Relaxed crystal structures

Li4ThTe4 (P-3m1), relaxed in r2SCAN+D4:
{"group": "P-3m1", "cell": {"a": 4.522, "c": 14.649}, "sites": [["Th", "1a", 0, 0, 0], ["Li", "2c", 0, 0, 0.318], ["Te", "2d", "1/3", "2/3", 0.1202], ["Te", "2d", "1/3", "2/3", 0.6308], ["Li", "2d", "1/3", "2/3", 0.439]]}

Li4LaTe4 (P-3m1), relaxed in r2SCAN+D4:
{"group": "P-3m1", "cell": {"a": 4.473, "c": 14.242}, "sites": [["La", "1a", 0, 0, 0], ["Li", "2c", 0, 0, 0.2733], ["Te", "2d", "1/3", "2/3", 0.1344], ["Te", "2d", "1/3", "2/3", 0.6305], ["Li", "2d", "1/3", "2/3", 0.4349]]}

Cd2Al2Te5 (P-3m1), relaxed in r2SCAN+D4:
{"group": "P-3m1", "cell": {"a": 4.263, "c": 18.523}, "sites": [["Te", "1a", 0, 0, 0], ["Te", "2c", 0, 0, 0.3799], ["Cd", "2d", "1/3", "2/3", 0.0958], ["Te", "2d", "1/3", "2/3", 0.8187], ["Al", "2d", "1/3", "2/3", 0.6826]]}

Li2YAg2Te4 (P-3m1), relaxed in r2SCAN+D4:
{"group": "P-3m1", "cell": {"a": 4.302, "c": 14.741}, "sites": [["Y", "1a", 0, 0, 0], ["Li", "2c", 0, 0, 0.2427], ["Te", "2d", "1/3", "2/3", 0.1236], ["Te", "2d", "1/3", "2/3", 0.6423], ["Ag", "2d", "1/3", "2/3", 0.4476]]}

Li2YAg2Te4 (P-3m1), relaxed in optB86b-vdW:
{"group": "P-3m1", "cell": {"a": 4.289, "c": 14.678}, "sites": [["Y", "1a", 0, 0, 0], ["Li", "2c", 0, 0, 0.2421], ["Te", "2d", "1/3", "2/3", 0.1246], ["Te", "2d", "1/3", "2/3", 0.6443], ["Ag", "2d", "1/3", "2/3", 0.4479]]}

Li2Ag2ScTe4 (P-3m1), relaxed in optB86b-vdW:
{"group": "P-3m1", "cell": {"a": 4.208, "c": 14.519}, "sites": [["Sc", "1a", 0, 0, 0], ["Li", "2c", 0, 0, 0.2355], ["Te", "2d", "1/3", "2/3", 0.1151], ["Te", "2d", "1/3", "2/3", 0.6494], ["Ag", "2d", "1/3", "2/3", 0.4476]]}

Li2Cu2ScTe4 (P-3m1), relaxed in optB86b-vdW:
{"group": "P-3m1", "cell": {"a": 4.083, "c": 14.316}, "sites": [["Sc", "1a", 0, 0, 0], ["Li", "2c", 0, 0, 0.2414], ["Te", "2d", "1/3", "2/3", 0.1204], ["Te", "2d", "1/3", "2/3", 0.6318], ["Cu", "2d", "1/3", "2/3", 0.4513]]}

Li2LuCu2Te4 (P-3m1), relaxed in optB86b-vdW:
{"group": "P-3m1", "cell": {"a": 4.141, "c": 14.368}, "sites": [["Lu", "1a", 0, 0, 0], ["Li", "2c", 0, 0, 0.2464], ["Te", "2d", "1/3", "2/3", 0.1265], ["Te", "2d", "1/3", "2/3", 0.6296], ["Cu", "2d", "1/3", "2/3", 0.4492]]}

Li2YCu2Te4 (P-3m1), relaxed in optB86b-vdW:
{"group": "P-3m1", "cell": {"a": 4.164, "c": 14.422}, "sites": [["Y", "1a", 0, 0, 0], ["Li", "2c", 0, 0, 0.2485], ["Te", "2d", "1/3", "2/3", 0.1302], ["Te", "2d", "1/3", "2/3", 0.6285], ["Cu", "2d", "1/3", "2/3", 0.449]]}

Li2LuCu2Te4 (P-3m1), relaxed in r2SCAN+D4:
{"group": "P-3m1", "cell": {"a": 4.148, "c": 14.344}, "sites": [["Lu", "1a", 0, 0, 0], ["Li", "2c", 0, 0, 0.2478], ["Te", "2d", "1/3", "2/3", 0.1258], ["Te", "2d", "1/3", "2/3", 0.6273], ["Cu", "2d", "1/3", "2/3", 0.448]]}

Li2LuCu2Te4 (R-3m), relaxed in r2SCAN+D4:
{"group": "R-3m", "cell": {"a": 4.161, "c": 42.901}, "sites": [["Lu", "3a", 0, 0, 0], ["Te", "6c", 0, 0, 0.2916], ["Li", "6c", 0, 0, 0.4152], ["Te", "6c", 0, 0, 0.1242], ["Cu", "6c", 0, 0, 0.1842]]}

Li2LuCu2Te4 (R-3m), relaxed in r2SCAN+D4:
{"group": "R-3m", "cell": {"a": 4.235, "c": 45.274}, "sites": [["Lu", "3a", 0, 0, 0], ["Te", "6c", 0, 0, 0.3717], ["Li", "6c", 0, 0, 0.4307], ["Te", "6c", 0, 0, 0.1273], ["Cu", "6c", 0, 0, 0.1845]]}

Li2LuCu2Te4 (C2/m), relaxed in r2SCAN+D4:
{"group": "C2/m", "cell": {"a": 15.296, "b": 4.061, "c": 7.736, "beta": 115.81}, "sites": [["Li", "4i", 0.2685, 0, 0.3186], ["Lu", "2a", 0, 0, 0], ["Cu", "4i", 0.3071, 0, 0.9902], ["Te", "4i", 0.1182, 0, 0.774], ["Te", "4i", 0.3735, 0, 0.7241]]}
